Relaxed surfaces of InSbSn2 (Pmmn)

Miller indices refer to the conventional cell with roughly a = 9.2 Å, b = 4.6 Å, c = 6.5 Å. A slab's termination, or an adsorbate's site, needn't be the most stable one. Unless it was free, the lattice is the bulk crystal's, which may come from another functional.

A (001) slab (8 In, 8 Sb and 16 Sn atoms), relaxed in r2SCAN+rVV10:
32
Lattice="9.2596 0 0 0 9.2187 0 0 0 25.9976" pbc="T T F"
Sb 6.946 6.645 7.144
Sb 6.946 0.357 7.204
In 2.316 6.73 7.706
In 2.316 0.36 7.86
Sn 4.746 5.83 8.759
Sn 9.145 5.83 8.759
Sn 4.806 1.077 8.936
Sn 9.086 1.077 8.936
Sn 4.875 3.516 10.405
Sn 9.016 3.516 10.405
Sn 4.689 7.992 10.629
Sn 9.202 7.992 10.629
Sb 2.316 3.454 11.737
Sb 2.316 8.049 12.157
In 6.946 3.607 12.343
In 6.946 7.936 12.34
In 2.316 1.281 13.591
In 2.316 5.61 13.589
Sb 6.946 1.168 13.774
Sb 6.946 5.763 14.195
Sn 0.059 1.225 15.302
Sn 4.572 1.225 15.302
Sn 0.245 5.701 15.527
Sn 4.386 5.701 15.527
Sn 0.176 8.14 16.995
Sn 4.456 8.14 16.995
Sn 0.116 3.387 17.172
Sn 4.516 3.387 17.172
In 6.946 8.857 18.071
In 6.946 2.487 18.225
Sb 2.316 8.86 18.727
Sb 2.316 2.572 18.787

A (101) slab (12 In, 12 Sb and 24 Sn atoms), relaxed in r2SCAN+rVV10:
48
Lattice="9.2187 0 0 0 11.3442 0 0 0 29.1487" pbc="T T F"
Sn 1.917 7.693 7.007
Sn 4.965 7.705 6.96
Sn 3.462 3.612 7.937
In 1.366 10.335 7.95
In 5.538 10.335 7.934
Sb 8.063 0.385 8.576
Sb 3.454 0.804 8.701
Sn 8.069 3.215 9.032
Sb 5.729 7.064 9.686
Sb 1.204 7.061 9.75
Sn 1.384 4.204 9.854
Sn 5.54 4.208 9.855
In 8.055 7.956 11.047
In 3.49 7.935 11.175
Sn 3.452 10.796 11.244
Sn 8.083 10.785 11.298
Sn 1.173 0.542 12.541
Sn 5.755 0.513 12.516
In 5.758 3.332 12.575
In 1.181 3.365 12.579
Sn 8.019 7.167 13.773
Sb 8.072 4.319 13.903
Sb 3.477 4.361 13.947
Sn 3.524 7.204 13.885
Sn 1.13 7.96 15.165
Sb 1.149 10.805 15.174
Sb 5.772 10.812 15.161
Sn 5.808 7.973 15.371
In 3.46 0.444 16.524
In 8.071 0.447 16.533
Sn 3.438 3.268 16.572
Sn 8.107 3.271 16.554
Sn 5.776 4.31 17.796
Sn 1.159 4.435 17.8
In 1.132 7.3 17.881
In 5.786 7.116 18.082
Sn 3.751 10.908 19.242
Sn 7.786 10.908 19.252
Sb 3.418 8.061 19.361
Sb 8.115 8.061 19.423
Sn 1.16 0.394 19.934
Sb 1.166 3.174 20.389
Sb 5.777 3.283 20.466
Sn 5.767 0.419 21.174
In 3.434 4.83 21.151
In 8.12 4.827 21.162
Sn 2.712 7.411 22.105
Sn 8.861 7.395 22.149

A (100) slab (4 In, 4 Sb and 8 Sn atoms), relaxed in r2SCAN+rVV10 with the first 8 atoms held:
16
Lattice="4.6094 0 0 0 6.5538 0 0 0 30.6301" pbc="T T F"
Sn 1.152 0.82 11.8
Sn 3.457 5.734 11.972
Sb 1.152 2.343 14.201
In 3.457 4.002 14.201
Sn 3.457 5.734 16.43
Sn 1.152 0.82 16.601
In 1.152 2.552 18.83
Sb 3.457 4.21 18.83
Sn 3.457 5.482 6.918
Sn 1.152 0.42 7.783
In 1.152 2.586 9.546
Sb 3.457 4.258 9.547
Sn 1.152 0.885 21.121
Sn 3.457 5.778 21.214
In 3.457 3.525 22.919
Sb 1.152 2.085 23.721

A (110) slab (6 In, 6 Sb and 12 Sn atoms), relaxed in r2SCAN+rVV10 with the first 8 atoms held:
24
Lattice="6.5538 0 0 0 10.3434 0 0 0 25.7258" pbc="T T F"
In 4.002 2.622 11.296
In 2.552 7.794 11.296
Sn 5.734 4.618 12.29
Sn 0.82 9.789 12.29
Sb 2.343 1.595 13.36
Sb 4.21 6.767 13.36
Sn 0.82 3.745 14.429
Sn 5.734 8.916 14.429
Sn 0.45 1.929 7.909
Sn 6.103 7.1 7.909
In 5.096 4.294 8.04
In 1.458 9.466 8.04
Sb 2.397 3.689 9.185
Sb 4.157 8.86 9.185
Sn 5.761 0.672 10.261
Sn 0.793 5.844 10.261
In 3.967 0.54 15.471
In 2.586 5.712 15.471
Sn 5.91 2.453 16.495
Sn 0.643 7.625 16.495
Sb 3.968 4.323 17.568
Sb 2.586 9.495 17.568
Sn 1.76 1.953 18.213
Sn 4.794 7.125 18.213

A (011) slab (6 In, 6 Sb and 12 Sn atoms), relaxed in r2SCAN+rVV10:
24
Lattice="8.0124 0 0 0 9.2596 0 0 0 22.9315" pbc="T T F"
Sb 1.356 2.315 6.846
Sn 5.31 0.109 7.109
Sn 5.31 4.521 7.109
In 1.2 6.945 7.786
Sn 2.64 0.105 8.066
In 6.853 2.315 8.135
Sn 2.64 4.525 8.066
Sb 6.395 6.945 8.159
Sn 2.711 0.083 10.954
Sb 6.871 2.315 11.035
Sn 2.711 4.547 10.954
In 6.597 6.945 11.04
In 4.182 2.315 11.891
Sb 3.908 6.945 11.897
Sn 0.056 4.713 11.977
Sn 0.056 9.177 11.977
Sb 4.384 2.315 14.773
In 3.925 6.945 14.796
Sn 0.127 4.735 14.866
Sn 0.127 9.155 14.866
In 1.566 2.315 15.145
Sn 5.469 4.739 15.822
Sn 5.469 9.151 15.822
Sb 1.41 6.945 16.085
